Relaxed structures from a DFT study of interstitial H in amorphous In-Ga-Zn oxide (In:Ga:Zn = 2:1:2)

They can include metastable forms and reference structures, such as a clean host or a free molecule. Learned potentials proposed many of the starting structures, and made any amorphous part.

A periodic cell (Ga14HIn28O91Zn28, charge +1), relaxed in HSE06:
162
Lattice="12.6937 0 0 0 12.6937 0 0 0 12.6937" pbc="T T T"
Zn 12.053 4.316 0.032
O 10.079 0.294 0.244
In 10.52 9.085 0.25
O 3.865 6.11 0.257
O 8.951 10.499 0.443
O 0.462 12.585 0.545
Ga 5.545 5.574 0.56
O 7.282 8.56 0.67
H 7.863 9.379 0.673
Zn 5.49 9.269 0.87
In 2.584 4.699 1.126
O 2.226 8.745 1.202
In 1.129 10.547 1.232
O 2.861 1.862 1.251
Ga 4.711 2.086 1.373
O 4.774 3.963 1.45
In 11.614 1.113 1.505
O 5.703 11.235 1.478
Ga 9.128 11.935 1.57
In 8.199 2.745 1.715
In 12.286 7.153 1.701
O 11.861 5.015 1.796
O 10.057 7.698 1.849
O 12.012 9.657 1.784
O 7.948 0.694 2.009
In 8.156 6.922 1.955
O 1.608 6.387 2.145
O 6.171 6.262 2.185
O 10.167 2.603 2.406
O 4.498 8.87 2.599
Ga 2.767 7.814 2.743
In 4.01 10.93 2.661
O 5.167 1.006 2.772
O 10.623 12.175 2.75
Ga 6.549 12.323 2.849
O 2.281 3.864 3.042
Ga 10.718 4.262 3.035
O 2.076 11.357 2.952
In 2.021 1.802 3.13
O 7.06 3.621 3.094
O 8.093 11.269 3.135
O 0.039 1.546 3.219
O 9.259 5.425 3.209
In 5.254 4.723 3.499
Zn 11.336 10.397 3.463
O 7.651 8.126 3.677
In 0.929 5.24 3.793
O 3.827 6.48 3.818
O 12.203 7.006 3.785
Zn 10.241 7.275 3.928
In 5.664 7.672 3.918
In 9.327 0.464 4.071
O 5.239 11.538 4.225
O 2.016 8.561 4.352
O 11.919 4.133 4.534
O 10.258 9.141 4.624
In 8.357 9.848 4.586
O 7.332 0.882 4.749
Zn 7.047 2.797 4.801
Zn 1.778 10.696 4.814
In 4.821 0.884 4.875
O 2.754 1.04 4.899
O 5.05 3.07 4.877
Zn 12.124 2.021 5.012
Zn 8.249 5.447 4.962
O 6.352 5.865 5.006
Zn 0.057 8.434 5.015
O 12.53 10.475 5.072
O 10.216 1.944 5.159
O 9.895 6.222 5.684
O 9.486 11.808 5.666
O 1.267 5.837 5.751
In 3.011 7.344 5.821
O 4.952 8.313 5.847
O 8.058 3.776 6.148
O 7.145 10.492 6.096
In 11.827 5.454 6.288
In 5 10.494 6.339
O 2.969 10.836 6.293
Zn 4.209 3.875 6.387
Ga 1.97 1.563 6.518
O 2.265 3.376 6.498
O 0.224 1.069 6.556
Ga 9.597 2.812 6.582
O 11.951 7.625 6.618
In 11.183 11.082 6.647
In 7.594 12.545 6.582
O 5.458 0.154 6.721
Zn 6.113 6.882 6.72
O 3.726 5.707 7.011
In 9.946 7.732 7.124
O 7.857 7.845 7.177
O 10.824 3.893 7.376
Ga 1.979 4.966 7.403
O 2.08 8.195 7.553
O 8.551 1.702 7.71
O 5.147 3.144 7.941
O 9.977 9.7 7.868
Zn 2.074 10.249 7.916
O 2.698 1.082 8.13
Zn 4.634 1.179 8.148
In 7.134 3.57 8.084
In 7.736 9.741 8.104
O 0.166 10.805 8.103
O 6.489 5.618 8.197
Zn 0.361 7.581 8.181
O 0.42 5.588 8.258
O 5.696 10.168 8.276
O 10.871 12.456 8.338
Zn 0.13 0.12 8.39
O 7.963 11.859 8.521
Ga 9.502 0.71 9.008
O 9.867 6.489 8.98
Zn 7.871 6.752 8.952
O 2.732 4.503 9.197
In 4.686 5.225 9.248
Zn 2.908 7.881 9.278
Zn 11.363 10.04 9.3
Zn 2.247 2.53 9.371
In 10.426 4.302 9.354
O 8.378 4.109 9.613
O 3.123 9.871 9.564
O 5.812 1.13 9.707
O 0.448 3.196 9.742
O 4.625 7.223 9.699
O 12.033 8.198 9.713
O 7.294 8.437 9.877
O 10.464 2.138 9.985
Ga 6.895 12.376 9.956
In 5.288 9.253 10.059
O 0.453 0.462 10.414
In 1.055 5.166 10.382
O 8.564 0.355 10.632
Ga 10.843 7.034 10.608
Ga 12.199 2.022 10.706
O 5.522 3.972 10.816
O 1.866 7.133 10.794
O 11.493 5.265 10.891
O 3.199 1.942 10.962
Ga 5.02 2.218 10.992
O 6.143 11.157 11.033
O 10.967 10.563 11.142
Zn 7.439 4.289 11.291
Zn 0.579 8.514 11.252
Zn 2.969 10.479 11.345
Zn 12.465 11.703 11.514
Zn 7.655 7.684 11.604
O 9.545 7.82 11.576
Zn 9.425 11.601 11.564
Zn 9.536 1.827 11.794
O 1.067 10.261 11.811
O 4.414 9.099 11.989
In 2.139 0.785 12.282
O 1.265 4.433 12.319
O 7.096 5.916 12.349
Zn 3.062 7.715 12.325
O 12.03 7.628 12.422
O 11.736 2.415 12.45
O 8.431 3.18 12.482
Zn 5.272 12.114 12.463
O 5.535 1.414 12.586
O 3.321 11.833 12.652

A periodic cell (Ga14HIn28O91Zn28, charge +1), relaxed in r2SCAN:
162
Lattice="12.6937 0 0 0 12.6937 0 0 0 12.6937" pbc="T T T"
Zn 12.274 4.342 0.114
O 10.002 0.392 0.183
In 10.53 9.188 0.194
Zn 6.866 10.082 0.367
O 8.822 10.583 0.379
O 3.948 6.463 0.533
O 0.351 12.572 0.511
Ga 5.741 6.683 0.599
O 6.972 8.199 0.599
H 3.188 9.029 0.575
O 2.794 1.722 1.24
In 2.751 4.812 1.156
In 1.167 10.74 1.226
Ga 4.618 2.061 1.357
O 2.567 9.139 1.35
O 5.762 11.329 1.392
In 11.564 1.174 1.483
Ga 9.109 12.006 1.542
O 4.659 3.881 1.565
In 12.273 7.268 1.714
O 12.111 9.684 1.749
In 8.142 2.854 1.791
O 11.94 5.091 1.833
O 10.117 7.892 1.836
O 7.987 0.775 2.086
O 1.646 6.552 2.1
In 8.257 7.123 2.078
O 10.167 2.695 2.349
O 6.358 6.217 2.27
In 4.107 10.669 2.541
O 10.607 12.174 2.706
O 5.219 1.054 2.759
Ga 2.923 7.769 2.762
O 4.588 8.699 2.777
O 2.228 11.463 2.918
Ga 6.527 12.36 2.86
O 2.124 3.861 2.95
Ga 10.738 4.32 3.019
In 1.941 1.784 3.098
O 8.06 11.253 3.066
O 12.647 1.499 3.247
O 9.354 5.562 3.217
O 7.239 3.721 3.346
In 5.303 4.677 3.432
Zn 11.392 10.402 3.432
In 0.89 5.297 3.724
O 12.211 7.056 3.801
O 7.741 8.166 3.834
O 3.852 6.364 3.874
In 9.299 0.508 4.044
Zn 10.276 7.295 4.09
In 5.759 7.626 4.054
O 5.241 11.488 4.155
O 2.063 8.573 4.315
O 11.896 4.134 4.536
O 10.321 9.198 4.626
In 8.418 9.953 4.627
Zn 1.86 10.745 4.714
In 4.727 0.805 4.816
O 7.289 0.839 4.769
O 4.984 3.006 4.816
O 2.664 0.989 4.875
Zn 8.243 5.318 4.915
Zn 12.048 2.064 5.007
Zn 6.947 2.737 4.959
Zn 0.136 8.464 5.04
O 12.603 10.507 5.037
O 6.365 5.824 5.058
O 10.131 1.992 5.164
O 9.457 11.798 5.632
O 1.271 5.824 5.714
O 9.858 6.154 5.739
In 3.024 7.282 5.767
O 4.965 8.289 6.016
O 7.119 10.442 6.171
Zn 4.14 3.804 6.307
O 7.978 3.765 6.253
In 11.803 5.403 6.304
O 2.98 10.876 6.262
O 2.188 3.317 6.447
In 4.998 10.513 6.399
O 0.1 1.032 6.526
Ga 1.857 1.506 6.465
Ga 9.52 2.802 6.64
O 11.933 7.619 6.588
In 11.197 11.086 6.608
In 7.561 12.538 6.603
O 5.392 0.064 6.685
Zn 6.156 6.809 6.758
O 3.697 5.637 7.035
In 9.947 7.665 7.198
O 7.855 7.773 7.243
Ga 1.917 4.914 7.34
O 10.794 3.83 7.428
O 1.99 8.217 7.395
O 8.473 1.66 7.756
O 5.086 2.966 7.8
O 9.982 9.679 7.85
Zn 1.99 10.284 7.802
O 2.528 0.981 8.1
Zn 4.479 1.061 8.084
In 7.772 9.683 8.13
O 0.129 10.815 8.092
In 7.037 3.48 8.219
O 0.353 5.556 8.195
O 6.421 5.568 8.234
Zn 0.328 7.564 8.168
Zn 0.085 0.148 8.39
O 10.832 12.447 8.377
O 8.052 11.81 8.519
O 5.789 10.512 8.555
Ga 9.389 0.614 9.045
O 9.864 6.459 9.047
Zn 7.858 6.612 9.015
Zn 2.895 7.901 9.023
O 2.632 4.397 9.131
In 4.586 5.111 9.137
Zn 2.102 2.459 9.306
Zn 11.338 10.04 9.291
In 10.394 4.258 9.418
O 3.112 9.855 9.385
O 5.504 0.739 9.712
O 0.294 3.145 9.71
O 8.337 4.144 9.678
O 12.025 8.212 9.697
O 4.458 7.111 9.81
O 7.209 8.406 9.827
Ga 6.674 12.03 9.801
O 10.329 2.077 10.126
In 5.243 9.221 10.124
In 0.972 5.097 10.312
O 0.397 0.448 10.412
O 5.586 3.686 10.415
O 1.796 7.071 10.516
O 8.319 0.327 10.624
Ga 10.886 7.031 10.657
Ga 12.083 1.981 10.758
O 3.08 2.008 10.916
Ga 4.916 2.061 10.895
O 11.502 5.247 10.944
O 10.88 10.591 11.137
Zn 0.652 8.445 11.229
Zn 2.85 10.446 11.178
Zn 7.222 4.285 11.328
O 6.246 10.982 11.287
Zn 7.734 7.62 11.523
O 9.565 7.921 11.522
Zn 9.361 11.682 11.494
Zn 12.43 11.663 11.472
Zn 3.433 7.222 11.576
Zn 9.129 1.796 11.742
O 1.002 10.208 11.806
O 6.717 6.02 11.885
O 4.13 9.037 11.892
In 1.981 0.857 12.213
O 1.437 4.637 12.3
O 12.033 7.644 12.387
Zn 5.076 12.164 12.414
O 5.449 1.408 12.542
O 12.111 2.436 12.536
O 8.276 3.254 12.53
O 3.175 11.85 12.45

A periodic cell (Ga14HIn28O91Zn28, charge +1), relaxed in HSE06:
162
Lattice="12.6937 0 0 0 12.6937 0 0 0 12.6937" pbc="T T T"
Zn 12.295 4.333 0.115
O 10.015 0.422 0.212
In 10.542 9.191 0.188
Zn 6.877 10.11 0.366
O 8.839 10.612 0.383
O 3.981 6.446 0.487
O 0.367 12.568 0.509
Ga 5.768 6.677 0.587
O 6.968 8.224 0.619
H 3.193 9.011 0.572
In 2.749 4.857 1.152
In 1.172 10.72 1.222
O 2.809 1.671 1.302
O 2.569 9.117 1.331
Ga 4.618 2.065 1.401
O 5.766 11.34 1.406
In 11.582 1.178 1.491
O 4.618 3.881 1.604
Ga 9.117 12.022 1.561
In 12.254 7.27 1.709
O 12.109 9.688 1.736
In 8.179 2.84 1.798
O 11.935 5.113 1.816
O 10.106 7.905 1.817
O 8.006 0.778 2.114
O 1.639 6.568 2.096
In 8.259 7.139 2.082
O 10.199 2.734 2.312
O 6.371 6.216 2.26
In 4.123 10.664 2.549
O 10.608 12.18 2.722
O 5.256 1.075 2.792
Ga 2.915 7.774 2.766
O 4.574 8.701 2.784
O 2.07 3.894 2.91
O 2.236 11.398 2.907
Ga 6.538 12.369 2.883
Ga 10.746 4.347 3.008
In 1.934 1.848 3.128
O 8.066 11.255 3.074
O 12.659 1.497 3.244
O 9.36 5.582 3.216
O 7.246 3.714 3.322
In 5.32 4.673 3.431
Zn 11.384 10.385 3.423
In 0.877 5.325 3.72
O 3.854 6.35 3.848
O 12.196 7.064 3.787
O 7.72 8.165 3.825
In 5.748 7.603 4.024
In 9.305 0.456 4.085
Zn 10.272 7.3 4.119
O 5.235 11.496 4.149
O 2.058 8.541 4.321
O 11.891 4.154 4.531
O 10.29 9.211 4.63
In 8.39 9.941 4.619
Zn 1.842 10.71 4.702
In 4.709 0.792 4.823
O 7.313 0.813 4.784
O 4.995 3.002 4.824
O 2.662 1.02 4.872
Zn 6.951 2.706 4.917
Zn 8.244 5.309 4.898
Zn 12.054 2.054 5.003
O 6.366 5.814 5.043
O 12.586 10.467 5.03
O 10.141 1.978 5.141
Zn 0.144 8.429 5.059
O 1.257 5.83 5.703
O 9.454 11.778 5.668
O 9.846 6.149 5.755
In 3.029 7.264 5.755
O 4.954 8.255 5.951
O 7.112 10.456 6.138
O 7.99 3.736 6.222
O 2.97 10.857 6.237
Zn 4.156 3.799 6.319
In 11.794 5.398 6.304
O 2.204 3.334 6.426
In 4.976 10.46 6.371
Ga 1.883 1.527 6.484
O 0.125 1.08 6.553
Ga 9.533 2.783 6.616
O 11.89 7.605 6.598
In 11.157 10.974 6.589
In 7.534 12.517 6.622
O 5.39 0.075 6.677
Zn 6.147 6.806 6.739
O 3.696 5.64 7.022
In 9.911 7.632 7.232
Ga 1.922 4.916 7.33
O 7.83 7.783 7.25
O 10.766 3.84 7.43
O 1.981 8.194 7.377
O 8.499 1.635 7.729
O 5.121 3.01 7.838
Zn 1.976 10.273 7.782
O 9.935 9.646 7.857
O 0.09 10.788 8.049
O 2.605 1.025 8.091
Zn 4.546 1.076 8.103
In 7.708 9.694 8.119
In 7.07 3.521 8.16
O 0.352 5.541 8.176
O 6.428 5.574 8.242
Zn 0.319 7.546 8.155
Zn 0.017 0.119 8.351
O 5.678 10.265 8.376
O 10.786 12.377 8.384
O 7.932 11.806 8.564
Ga 9.429 0.656 9.031
Zn 7.793 6.696 9.032
Zn 2.888 7.908 9.014
O 2.637 4.406 9.117
In 4.588 5.104 9.135
O 9.802 6.442 9.073
Zn 2.125 2.455 9.32
Zn 11.303 10.026 9.286
In 10.354 4.271 9.411
O 3.042 9.853 9.389
O 0.334 3.151 9.72
O 8.321 4.019 9.69
O 12.006 8.195 9.686
O 5.547 0.823 9.763
O 4.46 7.105 9.778
O 7.21 8.45 9.865
Ga 6.802 12.222 9.981
O 10.374 2.087 10.105
In 5.224 9.232 10.078
In 0.982 5.094 10.303
O 0.38 0.438 10.365
O 5.49 3.766 10.528
O 1.796 7.063 10.507
O 8.413 0.365 10.639
Ga 12.125 1.985 10.747
Ga 10.877 7.023 10.657
Ga 4.884 2.114 10.946
O 11.495 5.243 10.909
O 3.056 1.988 10.955
O 10.919 10.591 11.146
Zn 0.637 8.425 11.219
Zn 2.847 10.431 11.186
Zn 7.207 4.28 11.329
O 6.239 11.036 11.267
Zn 12.489 11.653 11.448
Zn 3.459 7.227 11.542
O 9.584 7.95 11.513
Zn 9.453 11.717 11.536
Zn 7.752 7.677 11.555
Zn 9.221 1.862 11.752
O 1.009 10.181 11.823
O 6.805 6.035 11.916
O 4.162 9.042 11.853
In 2.004 0.847 12.268
O 1.446 4.646 12.295
O 12.027 7.634 12.391
Zn 5.056 12.173 12.443
O 12.101 2.429 12.526
O 8.254 3.238 12.544
O 3.169 11.838 12.455
O 5.419 1.418 12.572

A periodic cell (Ga14HIn28O91Zn28, charge +1), relaxed in r2SCAN:
162
Lattice="12.6937 0 0 0 12.6937 0 0 0 12.6937" pbc="T T T"
Zn 12.132 4.322 0.058
O 10.042 0.333 0.23
O 3.886 6.266 0.209
In 10.453 9.121 0.229
O 6.903 8.049 0.425
Zn 6.915 9.96 0.4
Ga 5.641 6.555 0.46
O 8.813 10.562 0.456
O 0.395 12.58 0.593
In 2.739 4.689 1.148
O 2.802 1.822 1.226
O 1.992 8.716 1.229
In 1.112 10.624 1.222
Ga 4.653 2.046 1.397
O 5.913 11.281 1.428
In 11.59 1.174 1.483
O 4.684 3.866 1.554
In 12.418 7.303 1.646
Ga 9.122 12.001 1.606
O 11.966 9.748 1.749
In 8.147 2.821 1.793
O 11.876 5.127 1.759
O 10.072 7.792 1.846
In 8.181 7.07 2.04
O 7.956 0.752 2.094
O 6.277 6.164 2.142
O 1.667 6.354 2.097
O 10.183 2.699 2.303
In 4.147 10.758 2.442
O 4.393 8.73 2.6
Ga 2.747 7.794 2.743
O 5.128 0.961 2.787
O 2.233 11.383 2.847
O 10.621 12.241 2.76
Ga 10.69 4.354 2.944
Ga 6.557 12.348 2.947
In 2.013 1.759 3.132
O 2.227 3.824 3.065
O 0.015 1.582 3.163
O 9.248 5.51 3.203
O 8.146 11.311 3.214
O 7.139 3.633 3.304
In 5.248 4.664 3.457
Zn 11.355 10.482 3.468
O 7.572 8.29 3.638
In 0.884 5.238 3.717
O 12.263 7.061 3.736
O 3.811 6.409 3.808
Zn 10.311 7.217 3.909
In 5.636 7.654 3.931
In 9.275 0.483 4.122
O 5.233 11.448 4.148
O 1.946 8.53 4.352
O 11.851 4.178 4.466
O 10.351 9.09 4.557
Zn 1.849 10.67 4.618
In 8.475 9.864 4.658
O 7.241 0.832 4.823
Zn 11.971 2.172 4.834
In 4.742 0.802 4.9
O 4.945 3.011 4.871
O 2.667 1.058 4.974
Zn 6.929 2.762 4.991
Zn 8.212 5.392 4.989
O 6.33 5.858 4.99
Zn 12.629 8.552 5.007
O 12.599 10.613 5.035
O 10.059 2.103 5.093
O 9.887 6.187 5.672
In 2.97 7.244 5.726
O 1.246 5.664 5.758
O 9.614 11.902 5.765
O 4.9 8.259 5.883
O 7.175 10.437 6.135
O 2.984 10.809 6.146
O 12.683 1.008 6.254
O 7.952 3.795 6.299
In 11.825 5.427 6.286
In 5.017 10.412 6.28
Ga 1.739 1.457 6.539
Zn 4.219 3.756 6.488
Ga 9.513 2.849 6.632
O 11.962 7.598 6.583
In 11.599 11.824 6.631
In 7.599 12.503 6.657
O 5.387 12.591 6.693
Zn 5.945 6.706 6.782
O 3.729 5.625 6.874
O 2.252 3.191 7.039
O 7.76 7.67 7.139
In 9.918 7.737 7.087
O 10.853 3.851 7.377
Ga 2.032 5 7.458
Zn 1.911 10.073 7.508
O 2.059 8.138 7.55
O 8.566 1.618 7.748
O 5.208 2.626 7.699
O 9.793 9.599 7.915
O 2.496 0.812 8.124
Zn 4.504 0.848 8.117
In 7.673 9.616 8.089
O 0.25 10.873 8.072
Zn 0.259 7.614 8.207
In 6.984 3.444 8.274
O 6.343 5.488 8.304
O 0.498 5.643 8.33
O 5.537 10.191 8.404
O 7.921 11.741 8.582
O 10.854 12.271 8.616
Zn 7.908 6.547 8.838
O 9.919 6.458 8.964
H 3.719 10.997 8.988
Zn 1.298 12.236 9.007
Ga 9.51 0.671 9.072
Zn 2.343 2.66 9.188
Zn 2.829 7.613 9.191
Zn 11.124 10.254 9.172
O 2.912 4.691 9.346
O 2.828 10.801 9.336
In 10.463 4.311 9.363
O 4.617 7.342 9.455
O 8.409 4.143 9.626
O 0.52 3.198 9.695
O 11.945 8.347 9.666
O 5.432 0.56 9.823
O 7.343 8.337 9.801
In 4.876 5.362 9.853
O 10.488 2.12 9.995
Ga 6.89 12.19 10.02
In 5.434 9.121 10.175
O 5.767 3.5 10.378
In 1.088 5.169 10.428
O 0.569 0.424 10.61
Ga 12.259 2.003 10.618
Ga 10.881 7.064 10.59
O 8.45 0.434 10.658
O 1.812 7.227 10.767
O 3.119 1.955 10.857
Ga 4.938 1.976 10.923
O 11.556 5.29 10.899
Zn 0.511 8.648 11.152
O 10.858 10.565 11.189
Zn 7.391 4.173 11.318
Zn 2.938 10.549 11.305
O 6.391 10.957 11.309
Zn 7.735 7.404 11.427
O 6.446 5.887 11.57
O 9.54 7.717 11.622
Zn 9.367 11.69 11.561
Zn 12.309 11.722 11.623
O 1.051 10.36 11.734
Zn 9.598 1.944 11.83
O 4.164 9.162 11.769
In 2.071 0.806 12.263
O 11.768 2.435 12.378
O 1.349 4.454 12.36
O 12.03 7.718 12.361
Zn 2.894 7.828 12.392
Zn 5.232 12.135 12.466
O 5.502 1.395 12.586
O 8.469 3.287 12.554
O 3.324 11.863 12.68

A periodic cell (Ga14HIn28O91Zn28, charge +1), relaxed in HSE06:
162
Lattice="12.6937 0 0 0 12.6937 0 0 0 12.6937" pbc="T T T"
Zn 12.145 4.32 0.052
O 10.042 0.341 0.242
In 10.461 9.122 0.223
O 3.902 6.289 0.257
O 6.905 8.062 0.447
Zn 6.919 9.98 0.389
Ga 5.662 6.55 0.461
O 8.827 10.567 0.466
O 0.404 12.568 0.595
In 2.724 4.742 1.162
O 2.079 8.753 1.223
In 1.121 10.603 1.218
O 2.805 1.767 1.261
Ga 4.64 2.046 1.414
O 5.897 11.281 1.438
In 11.594 1.165 1.478
O 4.633 3.864 1.589
Ga 9.126 12.004 1.614
O 11.848 5.136 1.743
In 12.356 7.28 1.659
O 11.978 9.736 1.747
In 8.165 2.796 1.795
O 10.054 7.799 1.832
O 7.966 0.743 2.104
O 6.298 6.151 2.137
O 1.632 6.392 2.108
In 8.177 7.081 2.053
O 10.193 2.713 2.287
In 4.161 10.731 2.467
O 4.405 8.724 2.647
Ga 2.747 7.803 2.743
O 5.166 0.985 2.803
O 2.251 11.335 2.837
O 10.613 12.241 2.766
Ga 10.683 4.364 2.938
Ga 6.56 12.351 2.948
O 2.151 3.846 3.026
In 1.988 1.798 3.135
O 0.007 1.563 3.154
O 9.253 5.528 3.213
O 8.143 11.307 3.22
O 7.148 3.623 3.282
In 5.271 4.658 3.45
Zn 11.35 10.474 3.464
In 0.867 5.27 3.727
O 12.234 7.061 3.744
O 7.56 8.27 3.655
O 3.808 6.394 3.802
Zn 10.289 7.226 3.937
In 5.63 7.631 3.937
In 9.282 0.455 4.142
O 5.235 11.461 4.146
O 1.939 8.502 4.362
O 11.841 4.189 4.457
O 10.32 9.104 4.546
In 8.447 9.853 4.647
Zn 1.842 10.645 4.611
O 7.266 0.822 4.832
Zn 11.962 2.172 4.816
In 4.735 0.804 4.888
O 4.955 3.013 4.87
O 2.671 1.093 4.957
Zn 6.936 2.748 4.968
Zn 8.212 5.379 4.989
O 6.327 5.848 4.986
Zn 12.621 8.541 5.022
O 12.593 10.598 5.035
O 10.056 2.094 5.081
O 9.87 6.192 5.696
In 2.977 7.244 5.724
O 1.215 5.662 5.76
O 9.634 11.91 5.784
O 4.898 8.256 5.872
O 7.176 10.443 6.129
O 2.993 10.786 6.13
O 0.002 1.012 6.241
O 7.957 3.775 6.29
In 11.804 5.427 6.276
In 5.019 10.416 6.271
Ga 1.748 1.466 6.531
Zn 4.216 3.755 6.485
Ga 9.519 2.838 6.622
O 11.935 7.585 6.593
In 11.618 11.836 6.627
In 7.605 12.498 6.657
O 5.39 12.606 6.676
Zn 5.957 6.716 6.771
O 3.703 5.628 6.865
O 2.252 3.198 7.025
O 7.751 7.689 7.144
In 9.905 7.725 7.117
O 10.839 3.862 7.376
Ga 2.016 4.995 7.446
Zn 1.926 10.071 7.513
O 2.058 8.132 7.553
O 8.588 1.609 7.739
O 5.218 2.654 7.717
O 9.773 9.572 7.944
O 2.51 0.831 8.112
Zn 4.532 0.863 8.116
In 7.666 9.628 8.085
O 0.263 10.894 8.055
Zn 0.257 7.599 8.201
In 6.997 3.455 8.256
O 6.351 5.485 8.298
O 0.505 5.637 8.338
O 5.525 10.166 8.377
O 7.884 11.737 8.574
O 10.849 12.262 8.6
Zn 7.877 6.585 8.843
O 9.884 6.447 8.975
H 3.726 10.989 8.972
Zn 1.313 12.255 8.999
Ga 9.538 0.688 9.066
Zn 2.35 2.665 9.197
Zn 2.836 7.574 9.181
Zn 11.116 10.254 9.171
O 2.912 4.696 9.341
O 2.834 10.813 9.316
In 10.443 4.312 9.358
O 4.621 7.316 9.471
O 8.407 4.084 9.628
O 0.536 3.201 9.713
O 11.941 8.329 9.666
O 5.454 0.588 9.831
In 4.877 5.342 9.825
O 7.336 8.354 9.808
O 10.51 2.123 9.997
Ga 6.906 12.213 10.032
In 5.427 9.113 10.14
O 5.744 3.518 10.404
In 1.094 5.169 10.425
O 0.577 0.428 10.613
O 8.484 0.423 10.639
Ga 12.274 2.006 10.627
Ga 10.869 7.058 10.58
O 1.817 7.22 10.764
O 3.116 1.954 10.873
Ga 4.931 1.985 10.938
O 11.546 5.288 10.876
Zn 0.501 8.62 11.16
O 10.872 10.568 11.194
Zn 7.387 4.17 11.319
Zn 2.93 10.548 11.287
O 6.402 10.979 11.308
Zn 7.736 7.443 11.448
O 6.474 5.898 11.581
O 9.549 7.736 11.612
Zn 9.386 11.692 11.575
Zn 12.339 11.708 11.623
O 4.172 9.169 11.717
O 1.056 10.333 11.741
Zn 9.601 1.945 11.824
In 2.076 0.802 12.274
O 11.787 2.429 12.384
O 1.359 4.488 12.363
O 12.024 7.712 12.381
Zn 2.922 7.836 12.378
Zn 5.229 12.144 12.473
O 5.488 1.408 12.601
O 8.446 3.258 12.559
O 3.325 11.876 12.625

A periodic cell (Ga14HIn28O91Zn28, charge +1), relaxed in r2SCAN:
162
Lattice="12.6937 0 0 0 12.6937 0 0 0 12.6937" pbc="T T T"
O 3.797 6.095 0.092
O 3.421 11.812 0.132
O 10.156 0.251 0.23
In 10.463 9.025 0.3
Ga 5.469 5.577 0.48
O 8.937 10.494 0.494
O 7.252 8.517 0.633
H 7.827 9.341 0.683
O 0.502 12.583 0.663
Zn 5.479 9.251 0.878
In 2.599 4.568 1.025
O 1.976 8.629 1.235
O 2.967 1.981 1.258
O 4.678 4.006 1.284
In 1.053 10.541 1.316
In 11.669 1.151 1.499
Ga 4.966 2.153 1.532
O 5.877 11.194 1.493
In 12.495 7.217 1.646
Ga 9.19 11.958 1.587
In 8.261 2.902 1.789
O 11.833 5.089 1.753
In 8.066 6.747 1.836
O 9.968 7.551 1.861
O 11.92 9.658 1.876
O 8.012 0.726 2.071
O 1.697 6.269 2.113
O 6.032 6.19 2.173
O 10.258 2.577 2.315
In 4.051 11.117 2.529
O 4.407 8.903 2.551
O 4.963 0.756 2.774
O 6.487 3.115 2.786
Ga 2.742 7.83 2.76
O 10.69 12.224 2.784
Ga 6.621 12.312 2.935
Ga 10.711 4.264 2.952
O 8.916 4.916 2.96
O 2.095 11.366 2.966
O 0.167 1.771 3.108
In 2.18 1.807 3.163
O 2.577 3.905 3.173
O 8.197 11.286 3.224
In 4.924 4.662 3.472
O 7.621 8.01 3.61
Zn 11.323 10.481 3.574
O 12.286 7.078 3.727
In 1.001 5.211 3.775
Zn 10.323 7.385 3.777
In 5.611 7.626 3.838
O 3.743 6.511 3.862
In 9.319 0.493 4.079
O 5.277 11.424 4.258
O 11.92 4.198 4.449
O 2.007 8.578 4.38
In 8.28 9.722 4.539
O 7.239 0.853 4.738
Zn 6.908 2.809 4.682
O 10.232 9.139 4.691
Zn 12.055 2.143 4.814
Zn 1.86 10.687 4.799
O 4.931 2.985 4.909
Zn 8.186 5.438 4.863
O 6.269 5.744 4.902
In 4.799 0.768 4.954
O 2.715 0.961 4.981
O 10.128 2.161 4.975
Zn 0.064 8.511 5.005
O 12.589 10.563 5.104
O 9.86 6.258 5.388
O 1.253 5.778 5.758
In 2.998 7.317 5.846
O 4.973 8.259 5.818
O 9.679 12.096 5.825
O 7.936 3.728 6.063
O 7.248 10.516 6.105
O 0.03 0.971 6.248
In 11.776 5.486 6.225
In 5.08 10.433 6.298
O 3.043 10.829 6.283
Zn 4.113 3.775 6.425
Ga 1.774 1.465 6.52
Ga 9.531 2.84 6.513
O 11.947 7.61 6.548
Zn 6.121 6.799 6.627
In 11.616 11.791 6.647
In 7.657 12.564 6.613
O 2.157 3.259 6.655
O 5.457 0.117 6.82
In 9.921 7.901 6.845
O 3.68 5.626 7.008
O 7.83 7.798 7.057
O 10.758 3.941 7.292
Ga 1.911 4.943 7.431
O 2.063 8.175 7.573
O 8.599 1.701 7.711
O 9.865 9.656 7.945
Zn 2.213 10.18 7.881
O 5.046 3.067 7.992
In 7.069 3.504 8.071
O 6.454 5.574 8.133
In 7.763 9.708 8.135
O 0.379 10.908 8.119
O 2.467 0.934 8.196
Zn 4.549 1.104 8.221
Zn 0.289 7.633 8.171
O 0.369 5.63 8.266
O 5.713 10.127 8.266
O 7.982 11.882 8.564
O 10.983 12.348 8.638
Zn 7.91 6.698 8.828
O 9.882 6.482 8.852
Zn 0.953 12.506 8.937
Ga 9.534 0.666 9.048
O 2.695 4.528 9.239
In 4.666 5.23 9.243
Zn 11.215 10.255 9.216
In 10.409 4.309 9.309
Zn 2.839 7.881 9.336
Zn 2.263 2.588 9.421
O 8.339 4.132 9.575
O 3.123 9.901 9.625
O 5.796 1.124 9.743
O 0.427 3.188 9.678
O 4.568 7.227 9.692
O 11.978 8.331 9.658
O 7.25 8.335 9.829
O 10.459 2.152 9.972
Ga 6.904 12.381 9.988
In 5.269 9.233 10.069
In 0.978 5.211 10.38
Ga 10.78 7.101 10.452
O 8.558 0.37 10.694
O 0.592 0.497 10.699
Ga 12.199 2.032 10.684
O 5.541 3.994 10.842
O 1.755 7.193 10.81
O 3.245 1.874 10.935
O 11.456 5.326 10.855
O 6.136 11.136 11.045
Ga 5.054 2.229 11.063
Zn 0.488 8.653 11.194
O 10.97 10.555 11.182
Zn 7.472 4.285 11.298
Zn 2.999 10.494 11.447
O 9.527 7.8 11.549
Zn 7.638 7.65 11.554
Zn 9.407 11.576 11.58
Zn 12.371 11.738 11.694
Zn 9.572 1.834 11.846
O 1.085 10.337 11.858
O 4.355 9.079 12.028
O 1.186 4.382 12.289
Zn 2.949 7.722 12.346
In 2.213 0.787 12.393
O 11.688 2.444 12.411
O 7.134 5.904 12.428
O 12.033 7.703 12.423
O 8.479 3.217 12.501
Zn 5.391 12.137 12.524
O 5.608 1.427 12.651
Zn 11.954 4.361 12.692
